Relaxed crystal structures

Ti2OsAl (Fm-3m), relaxed in r2SCAN:
{"group": "Fm-3m", "cell": {"a": 6.232}, "sites": [["Os", "4a", 0, 0, 0], ["Al", "4b", 0.5, 0.5, 0.5], ["Ti", "8c", 0.25, 0.25, 0.25]]}

Ti2BeZn (Fm-3m), relaxed in r2SCAN:
{"group": "Fm-3m", "cell": {"a": 6.074}, "sites": [["Be", "4a", 0, 0, 0], ["Zn", "4b", 0.5, 0.5, 0.5], ["Ti", "8c", 0.25, 0.25, 0.25]]}

Ti2GaAl (Fm-3m), relaxed in r2SCAN:
{"group": "Fm-3m", "cell": {"a": 6.318}, "sites": [["Al", "4a", 0, 0, 0], ["Ga", "4b", 0.5, 0.5, 0.5], ["Ti", "8c", 0.25, 0.25, 0.25]]}

Ti2ReSi (Fm-3m), relaxed in r2SCAN:
{"group": "Fm-3m", "cell": {"a": 6.155}, "sites": [["Si", "4a", 0, 0, 0], ["Re", "4b", 0.5, 0.5, 0.5], ["Ti", "8c", 0.25, 0.25, 0.25]]}

HfTi2Os (Fm-3m), relaxed in r2SCAN:
{"group": "Fm-3m", "cell": {"a": 6.443}, "sites": [["Os", "4a", 0, 0, 0], ["Hf", "4b", 0.5, 0.5, 0.5], ["Ti", "8c", 0.25, 0.25, 0.25]]}
